Relaxed structures from a DFT study of CH3CH2CH2CH adsorbed on Rh(211)

They can include metastable forms and reference structures, such as a clean host or a free molecule. Learned potentials proposed many of the starting structures, and made any amorphous part.

A slab (C4H8Rh72), relaxed in rev-vdW-DF2 with the first 36 atoms held:
84
Lattice="10.4379 0 0 -2.0876 10.227 0 0 0 25" pbc="T T F"
Rh 9.394 0.852 6
Rh 7.307 2.557 6
Rh 5.219 4.261 6
Rh 3.131 5.966 6
Rh 1.044 7.67 6
Rh -1.044 9.375 6
Rh 3.479 0 6.778
Rh 1.392 1.704 6.778
Rh -0.696 3.409 6.778
Rh 7.654 5.114 6.778
Rh 5.567 6.818 6.778
Rh 3.479 8.523 6.778
Rh 5.915 0.852 7.556
Rh 3.827 2.557 7.556
Rh 1.74 4.261 7.556
Rh -0.348 5.966 7.556
Rh 8.002 7.67 7.556
Rh 5.915 9.375 7.556
Rh 0 0 8.334
Rh 8.35 1.704 8.334
Rh 6.263 3.409 8.334
Rh 4.175 5.114 8.334
Rh 2.088 6.818 8.334
Rh 0 8.523 8.334
Rh 2.436 0.852 9.112
Rh 0.348 2.557 9.112
Rh 8.698 4.261 9.112
Rh 6.611 5.966 9.112
Rh 4.523 7.67 9.112
Rh 2.436 9.375 9.112
Rh 6.959 0 9.89
Rh 4.871 1.704 9.89
Rh 2.783 3.409 9.89
Rh 0.696 5.114 9.89
Rh -1.392 6.818 9.89
Rh 6.959 8.523 9.89
Rh 9.383 0.838 10.656
Rh 7.294 2.546 10.652
Rh 5.206 4.247 10.656
Rh 3.12 5.951 10.659
Rh 1.033 7.654 10.657
Rh -1.052 9.36 10.652
Rh 1.373 1.677 11.398
Rh 9.719 3.385 11.399
Rh 7.632 5.092 11.399
Rh 5.551 6.793 11.397
Rh 3.458 8.502 11.398
Rh 1.375 10.201 11.399
Rh 5.917 0.858 12.174
Rh 3.827 2.55 12.181
Rh 1.736 4.257 12.178
Rh -0.355 5.965 12.182
Rh 8.007 7.673 12.175
Rh 5.915 9.374 12.175
Rh 8.338 1.702 13.026
Rh 6.26 3.407 13.04
Rh 4.174 5.111 13.047
Rh 2.085 6.816 13.046
Rh -0.002 8.519 13.038
Rh 8.35 10.214 13.026
Rh 2.432 0.841 13.697
Rh 0.34 2.546 13.696
Rh 8.688 4.254 13.698
Rh 6.601 5.961 13.704
Rh 4.5 7.641 13.683
Rh 2.432 9.365 13.703
Rh 4.844 1.659 14.416
Rh 2.747 3.364 14.415
Rh 0.658 5.068 14.417
Rh 9.005 6.783 14.417
Rh 6.904 8.51 14.49
Rh 4.873 10.172 14.479
H 9.883 1.007 15.725
C 6.229 9.764 15.931
H 7.781 2.214 16.363
C 9.209 0.602 16.507
H 5.681 9.174 16.698
H -0.421 3.248 16.875
C 8.437 1.777 17.137
H 9.862 0.142 17.275
C 9.381 2.844 17.683
H 7.775 1.398 17.934
H 8.822 3.686 18.119
H -0.393 2.436 18.46

A slab (C4H8Rh72), relaxed in rev-vdW-DF2 with the first 36 atoms held:
84
Lattice="10.4379 0 0 -2.0876 10.227 0 0 0 25" pbc="T T F"
Rh 9.394 0.852 6
Rh 7.307 2.557 6
Rh 5.219 4.261 6
Rh 3.131 5.966 6
Rh 1.044 7.67 6
Rh -1.044 9.375 6
Rh 3.479 0 6.778
Rh 1.392 1.704 6.778
Rh -0.696 3.409 6.778
Rh 7.654 5.114 6.778
Rh 5.567 6.818 6.778
Rh 3.479 8.523 6.778
Rh 5.915 0.852 7.556
Rh 3.827 2.557 7.556
Rh 1.74 4.261 7.556
Rh -0.348 5.966 7.556
Rh 8.002 7.67 7.556
Rh 5.915 9.375 7.556
Rh 0 0 8.334
Rh 8.35 1.704 8.334
Rh 6.263 3.409 8.334
Rh 4.175 5.114 8.334
Rh 2.088 6.818 8.334
Rh 0 8.523 8.334
Rh 2.436 0.852 9.112
Rh 0.348 2.557 9.112
Rh 8.698 4.261 9.112
Rh 6.611 5.966 9.112
Rh 4.523 7.67 9.112
Rh 2.436 9.375 9.112
Rh 6.959 0 9.89
Rh 4.871 1.704 9.89
Rh 2.783 3.409 9.89
Rh 0.696 5.114 9.89
Rh -1.392 6.818 9.89
Rh 6.959 8.523 9.89
Rh 9.381 0.841 10.652
Rh 7.293 2.543 10.657
Rh 5.207 4.247 10.659
Rh 3.121 5.95 10.656
Rh 1.036 7.656 10.652
Rh -1.055 9.361 10.655
Rh 1.368 1.68 11.398
Rh 9.72 3.388 11.399
Rh 7.638 5.089 11.398
Rh 5.546 6.797 11.397
Rh 3.463 8.496 11.399
Rh 1.373 10.199 11.399
Rh 5.916 0.846 12.182
Rh 3.824 2.552 12.178
Rh 1.733 4.26 12.181
Rh -0.342 5.969 12.174
Rh 8.002 7.67 12.174
Rh 5.917 9.379 12.176
Rh 8.347 1.701 13.038
Rh 6.261 3.406 13.046
Rh 4.173 5.112 13.047
Rh 2.086 6.815 13.04
Rh 0.001 8.51 13.025
Rh 8.338 10.224 13.025
Rh 2.427 0.842 13.696
Rh 0.338 2.551 13.697
Rh 8.69 4.255 13.703
Rh 6.587 5.938 13.683
Rh 4.521 7.66 13.704
Rh 2.431 9.363 13.697
Rh 4.834 1.658 14.416
Rh 2.747 3.364 14.415
Rh 0.657 5.077 14.415
Rh 4.845 10.179 14.417
Rh 8.992 6.807 14.477
Rh 6.96 8.469 14.492
H -0.966 9.88 15.714
C 8.33 8.061 15.929
H 0.618 8.034 16.33
C -1.227 9.14 16.498
H 7.861 7.411 16.699
H 3.32 0.196 16.818
C 0.08 8.603 17.11
H -1.795 9.692 17.274
C 0.966 9.729 17.635
H -0.157 7.886 17.916
H 1.902 9.337 18.058
H 2.543 0.086 18.417

A slab (C4H8Rh72), relaxed in rev-vdW-DF2 with the first 36 atoms held:
84
Lattice="10.4379 0 0 -2.0876 10.227 0 0 0 25" pbc="T T F"
Rh 9.394 0.852 6
Rh 7.307 2.557 6
Rh 5.219 4.261 6
Rh 3.131 5.966 6
Rh 1.044 7.67 6
Rh -1.044 9.375 6
Rh 3.479 0 6.778
Rh 1.392 1.704 6.778
Rh -0.696 3.409 6.778
Rh 7.654 5.114 6.778
Rh 5.567 6.818 6.778
Rh 3.479 8.523 6.778
Rh 5.915 0.852 7.556
Rh 3.827 2.557 7.556
Rh 1.74 4.261 7.556
Rh -0.348 5.966 7.556
Rh 8.002 7.67 7.556
Rh 5.915 9.375 7.556
Rh 0 0 8.334
Rh 8.35 1.704 8.334
Rh 6.263 3.409 8.334
Rh 4.175 5.114 8.334
Rh 2.088 6.818 8.334
Rh 0 8.523 8.334
Rh 2.436 0.852 9.112
Rh 0.348 2.557 9.112
Rh 8.698 4.261 9.112
Rh 6.611 5.966 9.112
Rh 4.523 7.67 9.112
Rh 2.436 9.375 9.112
Rh 6.959 0 9.89
Rh 4.871 1.704 9.89
Rh 2.783 3.409 9.89
Rh 0.696 5.114 9.89
Rh -1.392 6.818 9.89
Rh 6.959 8.523 9.89
Rh 9.386 0.838 10.653
Rh 7.296 2.542 10.656
Rh 5.206 4.251 10.652
Rh 3.117 5.953 10.655
Rh 1.032 7.657 10.659
Rh -1.055 9.359 10.657
Rh 1.376 1.679 11.399
Rh 9.723 3.381 11.399
Rh 7.631 5.09 11.399
Rh 5.546 6.797 11.399
Rh 3.464 8.499 11.398
Rh 1.371 10.207 11.398
Rh 5.914 0.853 12.176
Rh 3.83 2.562 12.174
Rh 1.741 4.254 12.182
Rh -0.351 5.963 12.177
Rh 7.996 7.67 12.182
Rh 5.921 9.378 12.173
Rh 8.351 1.693 13.031
Rh 6.253 3.406 13.023
Rh 4.173 5.114 13.032
Rh 2.087 6.816 13.047
Rh -0.002 8.521 13.046
Rh 8.35 10.225 13.039
Rh 2.436 0.845 13.703
Rh 0.344 2.547 13.698
Rh 8.69 4.252 13.697
Rh 6.601 5.959 13.7
Rh 4.515 7.668 13.703
Rh 2.411 9.347 13.683
Rh 2.757 3.371 14.418
Rh 0.658 5.071 14.415
Rh 9.01 6.773 14.415
Rh 6.918 8.489 14.417
Rh 4.878 1.648 14.49
Rh 4.82 10.213 14.489
H 7.561 2.849 15.86
C 6.189 1.177 15.961
H 5.88 4.766 16.272
H 4.572 3.575 16.387
C 7.062 2.215 16.619
H 5.647 0.536 16.691
C 5.354 4.1 16.978
H 7.872 1.68 17.154
C 6.313 3.11 17.627
H 4.842 4.724 17.725
H 7.068 3.664 18.21
H 5.771 2.47 18.346

A slab (C4H8Rh72), relaxed in rev-vdW-DF2 with the first 36 atoms held:
84
Lattice="10.4379 0 0 -2.0876 10.227 0 0 0 25" pbc="T T F"
Rh 9.394 0.852 6
Rh 7.307 2.557 6
Rh 5.219 4.261 6
Rh 3.131 5.966 6
Rh 1.044 7.67 6
Rh -1.044 9.375 6
Rh 3.479 0 6.778
Rh 1.392 1.704 6.778
Rh -0.696 3.409 6.778
Rh 7.654 5.114 6.778
Rh 5.567 6.818 6.778
Rh 3.479 8.523 6.778
Rh 5.915 0.852 7.556
Rh 3.827 2.557 7.556
Rh 1.74 4.261 7.556
Rh -0.348 5.966 7.556
Rh 8.002 7.67 7.556
Rh 5.915 9.375 7.556
Rh 0 0 8.334
Rh 8.35 1.704 8.334
Rh 6.263 3.409 8.334
Rh 4.175 5.114 8.334
Rh 2.088 6.818 8.334
Rh 0 8.523 8.334
Rh 2.436 0.852 9.112
Rh 0.348 2.557 9.112
Rh 8.698 4.261 9.112
Rh 6.611 5.966 9.112
Rh 4.523 7.67 9.112
Rh 2.436 9.375 9.112
Rh 6.959 0 9.89
Rh 4.871 1.704 9.89
Rh 2.783 3.409 9.89
Rh 0.696 5.114 9.89
Rh -1.392 6.818 9.89
Rh 6.959 8.523 9.89
Rh 9.382 0.839 10.656
Rh 7.294 2.546 10.653
Rh 5.206 4.247 10.657
Rh 3.12 5.952 10.659
Rh 1.034 7.654 10.655
Rh -1.052 9.36 10.652
Rh 1.373 1.677 11.399
Rh 9.719 3.385 11.399
Rh 7.633 5.093 11.399
Rh 5.551 6.793 11.398
Rh 3.459 8.502 11.398
Rh 1.376 10.202 11.399
Rh 5.917 0.859 12.172
Rh 3.829 2.55 12.182
Rh 1.737 4.257 12.177
Rh -0.356 5.966 12.182
Rh 8.008 7.674 12.174
Rh 5.915 9.374 12.177
Rh 8.339 1.702 13.032
Rh 6.261 3.408 13.039
Rh 4.174 5.111 13.046
Rh 2.086 6.817 13.047
Rh 0 8.52 13.033
Rh 8.35 10.216 13.024
Rh 2.431 0.841 13.7
Rh 0.341 2.546 13.697
Rh 8.689 4.255 13.698
Rh 6.603 5.965 13.703
Rh 4.5 7.64 13.683
Rh 2.435 9.366 13.703
Rh 4.846 1.658 14.416
Rh 2.746 3.364 14.415
Rh 0.662 5.067 14.414
Rh 9.014 6.784 14.418
Rh 6.901 8.517 14.491
Rh 4.866 10.174 14.49
H 9.639 1.134 15.877
C 6.169 9.698 15.964
H -0.694 10.06 16.304
H -1.625 8.554 16.414
C 9.105 0.525 16.63
H 5.643 9.039 16.688
C -1.257 9.42 17.006
H 8.421 1.219 17.159
C 8.025 10.18 17.646
H -0.554 9.032 17.758
H 0.076 0.795 18.236
H 7.49 9.528 18.358

A slab (C4H8Rh72), relaxed in rev-vdW-DF2 with the first 36 atoms held:
84
Lattice="10.4379 0 0 -2.0876 10.227 0 0 0 25" pbc="T T F"
Rh 9.394 0.852 6
Rh 7.307 2.557 6
Rh 5.219 4.261 6
Rh 3.131 5.966 6
Rh 1.044 7.67 6
Rh -1.044 9.375 6
Rh 3.479 0 6.778
Rh 1.392 1.704 6.778
Rh -0.696 3.409 6.778
Rh 7.654 5.114 6.778
Rh 5.567 6.818 6.778
Rh 3.479 8.523 6.778
Rh 5.915 0.852 7.556
Rh 3.827 2.557 7.556
Rh 1.74 4.261 7.556
Rh -0.348 5.966 7.556
Rh 8.002 7.67 7.556
Rh 5.915 9.375 7.556
Rh 0 0 8.334
Rh 8.35 1.704 8.334
Rh 6.263 3.409 8.334
Rh 4.175 5.114 8.334
Rh 2.088 6.818 8.334
Rh 0 8.523 8.334
Rh 2.436 0.852 9.112
Rh 0.348 2.557 9.112
Rh 8.698 4.261 9.112
Rh 6.611 5.966 9.112
Rh 4.523 7.67 9.112
Rh 2.436 9.375 9.112
Rh 6.959 0 9.89
Rh 4.871 1.704 9.89
Rh 2.783 3.409 9.89
Rh 0.696 5.114 9.89
Rh -1.392 6.818 9.89
Rh 6.959 8.523 9.89
Rh 9.387 0.838 10.653
Rh 7.295 2.543 10.657
Rh 5.206 4.25 10.653
Rh 3.118 5.952 10.657
Rh 1.032 7.656 10.659
Rh -1.054 9.359 10.656
Rh 1.375 1.679 11.4
Rh 9.724 3.381 11.399
Rh 7.631 5.089 11.398
Rh 5.545 6.796 11.399
Rh 3.463 8.498 11.398
Rh 1.371 10.207 11.397
Rh 5.913 0.853 12.175
Rh 3.83 2.562 12.175
Rh 1.742 4.254 12.183
Rh -0.351 5.962 12.177
Rh 7.996 7.67 12.182
Rh 5.922 9.377 12.172
Rh 8.35 1.692 13.029
Rh 6.252 3.405 13.03
Rh 4.173 5.111 13.039
Rh 2.087 6.815 13.046
Rh -0.002 8.521 13.046
Rh -2.088 10.225 13.04
Rh 2.436 0.843 13.705
Rh 0.343 2.546 13.699
Rh 8.691 4.253 13.694
Rh 6.602 5.96 13.698
Rh 4.515 7.666 13.703
Rh 2.411 9.346 13.682
Rh 2.759 3.362 14.417
Rh 0.659 5.069 14.415
Rh 9.01 6.773 14.415
Rh 6.919 8.488 14.416
Rh 4.872 1.648 14.496
Rh 4.815 10.213 14.475
H 7.176 3.112 15.888
C 6.204 1.188 15.951
H 9.033 1.542 16.117
C 7.05 2.263 16.586
H 5.711 0.504 16.674
C 8.454 1.793 17.026
H 6.505 2.65 17.47
H 8.963 2.655 17.491
H 5.944 9.933 17.502
C 8.45 0.605 17.982
H 9.472 0.36 18.306
H 7.851 0.815 18.882
